Relaxed structures: R-3 MgPSe3(0001) on I-42d CuInSe2(101)

4 cells of MgPSe3(0001) on 4 of CuInSe2(101), with [10-10] along [010]; the film is strained by +4.5% and +1.5% in the plane and −1.5% along its normal. The learned potential PET-MAD placed the film on the substrate, for up to three pairs of terminations. DFT then relaxed up to 6 Å on each side of the interface, with the rest of the substrate held and the rest of the film rigid, and the same atoms of each slab alone.

The interface (40 Cu, 40 In, 24 Mg, 24 P and 152 Se atoms), relaxed in r2SCAN+rVV10:
280
Lattice="-11.5721 0 0 0 -12.9748 0 0 0 57.6" pbc="T T F"
Se -10.187 -7.174 6.723
Se -4.401 -7.174 6.723
Se -7.294 -0.687 6.723
Se -1.508 -0.687 6.723
Se -6.971 -9.616 7.891
Se -1.185 -9.616 7.891
Se -9.864 -3.128 7.891
Se -4.078 -3.128 7.891
In -8.242 -11.801 8.099
In -2.456 -11.801 8.099
In -11.135 -5.314 8.099
In -5.349 -5.314 8.099
In -8.656 -7.819 8.665
In -2.87 -7.819 8.665
In -11.549 -1.331 8.665
In -5.763 -1.331 8.665
Se -10.252 -12.195 9.626
Se -4.465 -12.195 9.626
Se -7.359 -5.708 9.626
Se -1.572 -5.708 9.626
Cu -5.93 -10.26 9.948
Cu -0.144 -10.26 9.948
Cu -8.823 -3.772 9.948
Cu -3.037 -3.772 9.948
Se -10.28 -8.408 10.661
Se -4.494 -8.408 10.661
Se -7.387 -1.92 10.661
Se -1.601 -1.92 10.661
Cu -8.661 -12.945 11.29
Cu -2.875 -12.945 11.29
Cu -11.554 -6.458 11.29
Cu -5.768 -6.458 11.29
Se -7.245 -11.054 11.817
Se -1.458 -11.054 11.817
Se -10.137 -4.566 11.817
Se -4.351 -4.566 11.817
In -8.679 -9.031 12.612
In -2.893 -9.031 12.612
In -5.786 -2.544 12.612
In 0 -2.544 12.612
Se -7.058 -7.087 13.259
Se -1.272 -7.087 13.259
Se -9.951 -0.599 13.259
Se -4.165 -0.599 13.259
In -5.786 -11.63 13.906
In 0 -11.63 13.906
In -8.679 -5.142 13.906
In -2.893 -5.142 13.906
Se -10.126 -9.607 14.71
Se -4.34 -9.607 14.71
Se -7.233 -3.12 14.71
Se -1.446 -3.12 14.71
Cu -5.786 -7.741 15.201
Cu 0 -7.741 15.201
Cu -8.679 -1.253 15.201
Cu -2.893 -1.253 15.201
Se -7.407 -12.284 15.849
Se -1.621 -12.284 15.849
Se -10.3 -5.796 15.849
Se -4.514 -5.796 15.849
Cu -8.679 -10.339 16.496
Cu -2.893 -10.339 16.496
Cu -5.786 -3.852 16.496
Cu 0 -3.852 16.496
Se -7.233 -8.473 16.987
Se -1.446 -8.473 16.987
Se -10.126 -1.986 16.987
Se -4.34 -1.986 16.987
In -5.786 -12.938 17.791
In 0 -12.938 17.791
In -8.679 -6.451 17.791
In -2.893 -6.451 17.791
Se -9.951 -10.994 18.438
Se -4.165 -10.994 18.438
Se -7.058 -4.506 18.438
Se -1.272 -4.506 18.438
In -5.786 -9.049 19.085
In 0 -9.049 19.085
In -8.679 -2.562 19.085
In -2.893 -2.562 19.085
Se -10.126 -7.027 19.889
Se -4.34 -7.027 19.889
Se -7.233 -0.54 19.889
Se -1.446 -0.54 19.889
Cu -8.679 -11.648 20.38
Cu -2.893 -11.648 20.38
Cu -5.786 -5.16 20.38
Cu 0 -5.16 20.38
Se -7.407 -9.704 21.027
Se -1.621 -9.704 21.027
Se -10.3 -3.216 21.027
Se -4.514 -3.216 21.027
Cu -8.679 -7.759 21.675
Cu -2.893 -7.759 21.675
Cu -5.786 -1.272 21.675
Cu 0 -1.272 21.675
Se -10.126 -12.38 22.166
Se -4.34 -12.38 22.166
Se -7.233 -5.893 22.166
Se -1.446 -5.893 22.166
In -5.786 -10.358 22.969
In 0 -10.358 22.969
In -8.679 -3.87 22.969
In -2.893 -3.87 22.969
Se -9.951 -8.413 23.617
Se -4.165 -8.413 23.617
Se -7.058 -1.926 23.617
Se -1.272 -1.926 23.617
In -8.679 -12.956 24.264
In -2.893 -12.956 24.264
In -5.786 -6.469 24.264
In 0 -6.469 24.264
Se -7.233 -10.934 25.068
Se -1.446 -10.934 25.068
Se -10.126 -4.447 25.068
Se -4.34 -4.447 25.068
Cu -8.679 -9.068 25.559
Cu -2.893 -9.068 25.559
Cu -5.786 -2.58 25.559
Cu 0 -2.58 25.559
Se -7.407 -7.123 26.206
Se -1.621 -7.123 26.206
Se -10.3 -0.636 26.206
Se -4.514 -0.636 26.206
Cu -11.567 -11.67 26.833
Cu -5.782 -11.669 26.84
Cu -2.859 -5.159 26.822
Cu -8.692 -5.19 26.861
Se -10.166 -9.774 27.305
Se -4.332 -9.809 27.326
Se -7.262 -3.302 27.316
Se -1.435 -3.296 27.355
In -5.794 -7.809 28.137
In -0.027 -7.785 28.181
In -8.737 -1.337 28.185
In -2.904 -1.309 28.163
Se -7.163 -12.297 28.71
Se -4.211 -5.821 28.702
Se -1.272 -12.328 28.762
Se -10.064 -5.747 28.773
In -8.788 -10.351 29.437
In -2.913 -10.398 29.446
In -5.843 -3.886 29.416
In -0.17 -3.861 29.579
Cu -5.469 -12.724 30.226
Se -7.39 -8.228 30.19
Cu -11.169 -12.669 30.349
Se -1.492 -8.345 30.305
Cu -2.597 -6.234 30.313
Cu -8.38 -5.979 30.335
Se -4.381 -1.866 30.272
Se -10.152 -1.871 30.361
Cu -5.8 -9.62 30.974
Se -4.266 -11.177 31.46
Se -9.994 -11.073 31.546
Se -1.502 -4.655 31.602
Se -6.983 -4.632 31.56
Cu -8.611 -3.015 31.677
Cu -0.1 -9.52 31.763
Cu -3.288 -3.202 31.891
Se -4.356 -3.092 34.124
Se -0.483 -9.369 34.244
Se -10.174 -6.223 34.21
Se -8.413 -2.853 34.175
Se -10.239 -12.694 34.329
Se -2.534 -12.653 34.313
Se -6.255 -12.647 34.266
Se -8.275 -9.369 34.31
Se -2.547 -6.303 34.343
Se -0.5 -2.875 34.278
Se -4.428 -9.433 34.438
Se -6.232 -6.328 34.367
P -10.155 -8.336 34.825
P -4.389 -5.216 34.848
P -4.4 -11.592 34.881
P -10.25 -1.823 34.927
Mg -8.278 -11.599 35.947
Mg -8.25 -5.135 35.882
Mg -0.539 -5.109 35.914
Mg -6.334 -1.831 35.907
Mg -0.566 -11.629 36.001
Mg -2.459 -1.859 35.957
Mg -6.329 -8.383 36.145
Mg -2.538 -8.368 36.1
P -10.207 -8.345 37.045
P -4.413 -11.642 37.09
P -4.405 -5.091 37.059
P -10.191 -1.881 37.116
Se -10.197 -10.468 37.635
Se -0.487 -7.292 37.633
Se -10.155 -4.025 37.627
Se -6.285 -4.02 37.558
Se -2.551 -4.029 37.625
Se -4.403 -0.802 37.638
Se -6.282 -10.63 37.714
Se -2.556 -10.587 37.702
Se -8.381 -7.267 37.674
Se -8.325 -0.816 37.653
Se -0.482 -0.846 37.723
Se -4.404 -7.177 37.775
Se -6.355 -12.778 40.941
Se -10.25 -12.693 40.947
Se -2.401 -12.727 40.946
Se -8.187 -9.483 40.946
Se -0.569 -9.534 40.941
Se -4.464 -9.45 40.947
Se -6.355 -6.29 40.941
Se -10.25 -6.206 40.947
Se -2.401 -6.24 40.946
Se -8.187 -2.996 40.946
Se -4.464 -2.962 40.947
Se -0.569 -3.047 40.941
P -0.55 -11.657 41.522
P -6.336 -8.413 41.522
P -0.55 -5.169 41.522
P -6.336 -1.926 41.522
Mg -8.257 -11.653 42.646
Mg -4.411 -11.657 42.604
Mg -10.197 -8.413 42.604
Mg -2.471 -8.409 42.646
Mg -8.257 -5.166 42.646
Mg -4.411 -5.169 42.604
Mg -10.197 -1.926 42.604
Mg -2.471 -1.922 42.646
P -0.551 -11.655 43.732
P -6.337 -8.412 43.732
P -0.551 -5.168 43.732
P -6.337 -1.924 43.732
Se -10.272 -10.585 44.307
Se -2.424 -10.616 44.304
Se -6.313 -10.537 44.312
Se -8.21 -7.372 44.304
Se -4.486 -7.341 44.307
Se -0.527 -7.293 44.312
Se -10.272 -4.097 44.307
Se -2.424 -4.129 44.304
Se -6.313 -4.049 44.312
Se -8.21 -0.885 44.304
Se -4.486 -0.854 44.307
Se -0.527 -0.805 44.312
Se -10.104 -12.774 47.545
Se -2.479 -12.83 47.54
Se -8.265 -9.586 47.54
Se -4.318 -9.53 47.545
Se -10.104 -6.286 47.545
Se -2.479 -6.342 47.54
Se -8.265 -3.099 47.54
Se -4.318 -3.043 47.545
Se -6.388 -12.755 47.551
Se -0.602 -9.512 47.551
Se -6.388 -6.268 47.551
Se -0.602 -3.024 47.551
P -8.254 -11.708 48.127
P -2.468 -8.465 48.127
P -8.254 -5.221 48.127
P -2.468 -1.977 48.127
Mg -4.389 -11.708 49.233
Mg -0.547 -11.714 49.217
Mg -10.175 -8.464 49.233
Mg -6.333 -8.47 49.217
Mg -4.389 -5.221 49.233
Mg -0.547 -5.226 49.217
Mg -10.175 -1.977 49.233
Mg -6.333 -1.983 49.217
P -8.255 -11.71 50.335
P -2.469 -8.467 50.335
P -8.255 -5.223 50.335
P -2.469 -1.979 50.335
Se -10.117 -10.66 50.906
Se -6.4 -10.652 50.91
Se -2.462 -10.591 50.911
Se -4.331 -7.416 50.906
Se -0.614 -7.409 50.91
Se -8.248 -7.348 50.911
Se -10.117 -4.173 50.906
Se -6.4 -4.165 50.91
Se -2.462 -4.104 50.911
Se -8.248 -0.86 50.911
Se -4.331 -0.929 50.906
Se -0.614 -0.921 50.91

The strained slab of R-3 MgPSe3(0001) alone (24 Mg, 24 P and 72 Se atoms), relaxed in r2SCAN+rVV10:
120
Lattice="-11.5721 0 0 0 -12.9748 0 0 0 30.24" pbc="T T F"
Se -10.202 -12.711 6.836
Se -6.258 -12.656 6.843
Se -2.544 -12.64 6.839
Se -4.416 -9.468 6.836
Se -8.33 -9.396 6.839
Se -0.472 -9.412 6.843
Se -10.202 -6.224 6.836
Se -6.258 -6.168 6.843
Se -2.544 -6.153 6.839
Se -4.416 -2.98 6.836
Se -8.33 -2.909 6.839
Se -0.472 -2.924 6.843
P -4.405 -11.592 7.415
P -10.191 -8.349 7.415
P -4.405 -5.105 7.415
P -10.191 -1.861 7.415
Mg -8.269 -11.592 8.508
Mg -0.54 -11.595 8.536
Mg -6.326 -8.351 8.536
Mg -2.483 -8.349 8.508
Mg -8.269 -5.105 8.508
Mg -0.54 -5.107 8.536
Mg -6.326 -1.864 8.536
Mg -2.483 -1.861 8.508
P -4.405 -11.593 9.623
P -10.191 -8.349 9.623
P -4.405 -5.105 9.623
P -10.191 -1.862 9.623
Se -6.273 -10.554 10.197
Se -10.172 -10.472 10.204
Se -2.554 -10.526 10.2
Se -8.34 -7.282 10.2
Se -0.487 -7.31 10.197
Se -4.386 -7.228 10.204
Se -6.273 -4.067 10.197
Se -10.172 -3.985 10.204
Se -2.554 -4.038 10.2
Se -8.34 -0.795 10.2
Se -0.487 -0.823 10.197
Se -4.386 -0.741 10.204
Se -6.349 -12.768 13.434
Se -10.243 -12.683 13.441
Se -2.395 -12.717 13.439
Se -8.181 -9.473 13.439
Se -0.563 -9.524 13.434
Se -4.457 -9.44 13.441
Se -6.349 -6.28 13.434
Se -10.243 -6.196 13.441
Se -2.395 -6.23 13.439
Se -8.181 -2.986 13.439
Se -4.457 -2.952 13.441
Se -0.563 -3.037 13.434
P -0.543 -11.647 14.016
P -6.329 -8.403 14.016
P -0.543 -5.16 14.016
P -6.329 -1.916 14.016
Mg -8.251 -11.643 15.14
Mg -4.405 -11.647 15.098
Mg -10.191 -8.403 15.098
Mg -2.465 -8.399 15.14
Mg -8.251 -5.156 15.14
Mg -4.405 -5.159 15.098
Mg -10.191 -1.916 15.098
Mg -2.465 -1.912 15.14
P -0.545 -11.645 16.225
P -6.331 -8.402 16.225
P -0.545 -5.158 16.225
P -6.331 -1.914 16.225
Se -10.266 -10.575 16.801
Se -2.417 -10.606 16.798
Se -6.307 -10.527 16.805
Se -8.204 -7.362 16.798
Se -4.48 -7.331 16.801
Se -0.521 -7.283 16.805
Se -10.266 -4.088 16.801
Se -2.417 -4.119 16.798
Se -6.307 -4.039 16.805
Se -8.204 -0.875 16.798
Se -4.48 -0.844 16.801
Se -0.521 -0.796 16.805
Se -10.098 -12.764 20.038
Se -2.473 -12.82 20.034
Se -6.382 -12.746 20.045
Se -8.259 -9.576 20.034
Se -4.312 -9.52 20.038
Se -0.596 -9.502 20.045
Se -10.098 -6.276 20.038
Se -6.382 -6.258 20.045
Se -2.473 -6.332 20.034
Se -8.259 -3.089 20.034
Se -4.312 -3.033 20.038
Se -0.596 -3.015 20.045
P -8.247 -11.698 20.62
P -2.461 -8.455 20.62
P -8.247 -5.211 20.62
P -2.461 -1.968 20.62
Mg -4.383 -11.698 21.727
Mg -0.54 -11.704 21.71
Mg -10.169 -8.454 21.727
Mg -6.327 -8.46 21.71
Mg -4.383 -5.211 21.727
Mg -0.54 -5.216 21.71
Mg -10.169 -1.967 21.727
Mg -6.327 -1.973 21.71
P -8.249 -11.7 22.828
P -2.463 -8.457 22.828
P -8.249 -5.213 22.828
P -2.463 -1.969 22.828
Se -10.111 -10.65 23.4
Se -6.393 -10.642 23.403
Se -2.456 -10.581 23.404
Se -4.325 -7.407 23.4
Se -0.607 -7.399 23.403
Se -8.242 -7.338 23.404
Se -10.111 -4.163 23.4
Se -6.393 -4.155 23.403
Se -2.456 -4.094 23.404
Se -8.242 -0.85 23.404
Se -4.325 -0.919 23.4
Se -0.607 -0.911 23.403

The interface (40 Cu, 40 In, 24 Mg, 24 P and 152 Se atoms), relaxed in r2SCAN+rVV10:
280
Lattice="-11.5721 0 0 0 -12.9748 0 0 0 57.6" pbc="T T F"
Se -9.963 -10.916 6.555
Se -4.178 -10.916 6.555
Se -7.071 -4.429 6.555
Se -1.284 -4.429 6.555
Cu -5.785 -12.295 7.329
Cu 0.001 -12.295 7.329
Cu -8.678 -5.808 7.329
Cu -2.892 -5.808 7.329
Cu -11.277 -9.599 7.924
Cu -5.491 -9.599 7.924
Cu -8.384 -3.112 7.924
Cu -2.598 -3.112 7.924
Se -10.268 -7.245 8.103
Se -4.482 -7.245 8.103
Se -7.375 -0.758 8.103
Se -1.589 -0.758 8.103
In -8.797 -11.588 8.747
In -3.01 -11.588 8.747
In -5.904 -5.101 8.747
In -0.118 -5.101 8.747
Se -7.141 -9.691 9.562
Se -1.355 -9.691 9.562
Se -10.034 -3.203 9.562
Se -4.248 -3.203 9.562
In -8.701 -7.666 10.151
In -2.915 -7.666 10.151
In -5.808 -1.179 10.151
In -0.022 -1.179 10.151
Se -10.117 -12.173 10.953
Se -4.331 -12.173 10.953
Se -7.224 -5.686 10.953
Se -1.438 -5.686 10.953
Cu -5.786 -10.321 11.445
Cu 0 -10.321 11.445
Cu -8.679 -3.834 11.445
Cu -2.893 -3.834 11.445
Se -10.3 -8.377 12.092
Se -4.514 -8.377 12.092
Se -7.407 -1.889 12.092
Se -1.621 -1.889 12.092
Cu -8.679 -12.92 12.74
Cu -2.893 -12.92 12.74
Cu -5.786 -6.432 12.74
Cu 0 -6.432 12.74
Se -7.233 -11.053 13.231
Se -1.446 -11.053 13.231
Se -10.126 -4.566 13.231
Se -4.34 -4.566 13.231
In -8.679 -9.031 14.035
In -2.893 -9.031 14.035
In -5.786 -2.544 14.035
In 0 -2.544 14.035
Se -7.058 -7.087 14.682
Se -1.272 -7.087 14.682
Se -9.951 -0.599 14.682
Se -4.165 -0.599 14.682
In -5.786 -11.63 15.329
In 0 -11.63 15.329
In -8.679 -5.142 15.329
In -2.893 -5.142 15.329
Se -10.126 -9.607 16.133
Se -4.34 -9.607 16.133
Se -7.233 -3.12 16.133
Se -1.446 -3.12 16.133
Cu -5.786 -7.741 16.624
Cu 0 -7.741 16.624
Cu -8.679 -1.253 16.624
Cu -2.893 -1.253 16.624
Se -7.407 -12.284 17.271
Se -1.621 -12.284 17.271
Se -10.3 -5.796 17.271
Se -4.514 -5.796 17.271
Cu -8.679 -10.339 17.919
Cu -2.893 -10.339 17.919
Cu -5.786 -3.852 17.919
Cu 0 -3.852 17.919
Se -7.233 -8.473 18.41
Se -1.446 -8.473 18.41
Se -10.126 -1.986 18.41
Se -4.34 -1.986 18.41
In -5.786 -12.938 19.213
In 0 -12.938 19.213
In -8.679 -6.451 19.213
In -2.893 -6.451 19.213
Se -9.951 -10.994 19.861
Se -4.165 -10.994 19.861
Se -7.058 -4.506 19.861
Se -1.272 -4.506 19.861
In -5.786 -9.049 20.508
In 0 -9.049 20.508
In -8.679 -2.562 20.508
In -2.893 -2.562 20.508
Se -10.126 -7.027 21.312
Se -4.34 -7.027 21.312
Se -7.233 -0.54 21.312
Se -1.446 -0.54 21.312
Cu -8.679 -11.648 21.803
Cu -2.893 -11.648 21.803
Cu -5.786 -5.16 21.803
Cu 0 -5.16 21.803
Se -7.407 -9.704 22.45
Se -1.621 -9.704 22.45
Se -10.3 -3.216 22.45
Se -4.514 -3.216 22.45
Cu -8.679 -7.759 23.098
Cu -2.893 -7.759 23.098
Cu -5.786 -1.272 23.098
Cu 0 -1.272 23.098
Se -10.126 -12.38 23.589
Se -4.34 -12.38 23.589
Se -7.233 -5.893 23.589
Se -1.446 -5.893 23.589
In -5.786 -10.358 24.392
In 0 -10.358 24.392
In -8.679 -3.87 24.392
In -2.893 -3.87 24.392
Se -9.951 -8.413 25.04
Se -4.165 -8.413 25.04
Se -7.058 -1.926 25.04
Se -1.272 -1.926 25.04
In -8.679 -12.956 25.687
In -2.893 -12.956 25.687
In -5.786 -6.469 25.687
In 0 -6.469 25.687
Se -7.237 -10.942 26.494
Se -1.462 -10.935 26.492
Se -10.134 -4.451 26.493
Se -4.353 -4.452 26.491
Cu -8.677 -9.06 27.004
Cu -2.904 -9.055 27.015
Cu -5.784 -2.562 27.009
Cu -0.009 -2.575 27.01
Se -7.389 -7.116 27.628
Se -1.608 -7.109 27.627
Se -10.29 -0.627 27.618
Se -4.493 -0.619 27.633
Cu -0.144 -11.769 28.349
Cu -8.81 -5.274 28.349
Cu -5.915 -11.753 28.362
Cu -3.047 -5.283 28.361
Se -10.255 -9.83 28.66
Se -4.473 -9.801 28.693
Se -7.35 -3.336 28.677
Se -1.602 -3.33 28.659
In -11.527 -7.703 29.589
In -5.768 -7.676 29.628
In -8.647 -1.214 29.59
In -2.846 -1.189 29.612
In -8.28 -10.236 30.226
In -11.165 -3.764 30.169
In -2.498 -10.205 30.262
In -5.377 -3.71 30.257
Se -6.972 -12.4 30.41
Se -1.174 -12.366 30.422
Se -9.849 -5.916 30.406
Se -4.08 -5.886 30.433
Se -7.317 -8.343 31.543
Se -1.52 -8.276 31.518
Se -10.262 -1.832 31.463
Se -4.415 -1.785 31.534
Se -4.477 -10.26 34.432
Se -10.28 -7.05 34.447
Se -0.519 -3.701 34.448
Se -0.538 -10.258 34.524
Se -8.42 -10.227 34.492
Se -6.313 -6.928 34.488
Se -2.618 -6.919 34.496
Se -4.48 -3.777 34.469
Se -8.384 -3.688 34.473
Se -6.333 -0.455 34.493
Se -2.59 -0.428 34.485
Se -10.261 -0.483 34.577
P -4.467 -12.378 35.044
P -10.272 -9.164 35.066
P -4.47 -5.881 35.1
P -10.243 -2.637 35.052
Mg -6.395 -9.132 36.146
Mg -2.545 -9.134 36.138
Mg -8.338 -5.895 36.136
Mg -2.547 -2.648 36.128
Mg -8.324 -12.386 36.215
Mg -0.61 -5.899 36.165
Mg -6.39 -2.65 36.177
Mg -0.606 -12.382 36.26
P -4.471 -12.369 37.259
P -10.256 -9.136 37.279
P -4.473 -5.888 37.301
P -10.255 -2.671 37.265
Se -6.328 -11.319 37.844
Se -8.4 -8.066 37.835
Se -0.552 -8.094 37.847
Se -10.244 -4.797 37.838
Se -4.448 -1.519 37.842
Se -2.636 -11.295 37.862
Se -10.227 -11.245 37.908
Se -4.458 -8.021 37.855
Se -6.341 -4.848 37.864
Se -2.62 -4.813 37.859
Se -0.557 -1.65 37.858
Se -8.408 -1.615 37.874
Se -8.245 -10.266 41.139
Se -0.627 -10.316 41.134
Se -4.521 -10.232 41.141
Se -6.413 -7.073 41.134
Se -10.307 -6.988 41.141
Se -2.459 -7.022 41.139
Se -8.245 -3.778 41.139
Se -0.627 -3.829 41.134
Se -4.521 -3.745 41.141
Se -6.413 -0.585 41.134
Se -10.307 -0.501 41.141
Se -2.459 -0.535 41.139
P -0.607 -12.439 41.715
P -6.393 -9.195 41.715
P -0.607 -5.952 41.715
P -6.393 -2.708 41.715
Mg -8.315 -12.435 42.839
Mg -4.469 -12.439 42.797
Mg -10.255 -9.195 42.797
Mg -2.528 -9.192 42.839
Mg -4.469 -5.952 42.797
Mg -8.315 -5.948 42.839
Mg -10.255 -2.708 42.797
Mg -2.528 -2.704 42.839
P -0.609 -12.438 43.925
P -6.395 -9.194 43.925
P -0.609 -5.95 43.925
P -6.395 -2.707 43.925
Se -10.33 -11.367 44.5
Se -2.481 -11.398 44.497
Se -6.371 -11.319 44.505
Se -8.267 -8.155 44.497
Se -4.544 -8.123 44.5
Se -0.585 -8.075 44.505
Se -10.33 -4.88 44.5
Se -2.481 -4.911 44.497
Se -6.371 -4.832 44.505
Se -8.267 -1.667 44.497
Se -4.544 -1.636 44.5
Se -0.585 -1.588 44.505
Se -8.322 -10.368 47.733
Se -4.376 -10.312 47.738
Se -0.66 -10.294 47.744
Se -10.162 -7.069 47.738
Se -6.446 -7.051 47.744
Se -2.537 -7.125 47.733
Se -8.322 -3.881 47.733
Se -4.376 -3.825 47.738
Se -0.66 -3.807 47.744
Se -10.162 -0.581 47.738
Se -6.446 -0.563 47.744
Se -2.537 -0.637 47.733
P -8.311 -12.491 48.32
P -2.525 -9.247 48.32
P -8.311 -6.003 48.32
P -2.525 -2.76 48.32
Mg -4.447 -12.491 49.426
Mg -0.604 -12.496 49.41
Mg -6.39 -9.252 49.41
Mg -10.233 -9.247 49.426
Mg -4.447 -6.003 49.426
Mg -0.604 -6.009 49.41
Mg -10.233 -2.759 49.426
Mg -6.39 -2.765 49.41
P -8.313 -12.493 50.528
P -2.527 -9.249 50.528
P -8.313 -6.005 50.528
P -2.527 -2.762 50.528
Se -10.175 -11.443 51.099
Se -6.457 -11.435 51.103
Se -2.52 -11.374 51.104
Se -4.388 -8.199 51.099
Se -0.671 -8.191 51.103
Se -8.306 -8.13 51.104
Se -10.175 -4.955 51.099
Se -6.457 -4.947 51.103
Se -2.52 -4.886 51.104
Se -4.388 -1.711 51.099
Se -0.671 -1.704 51.103
Se -8.306 -1.643 51.104
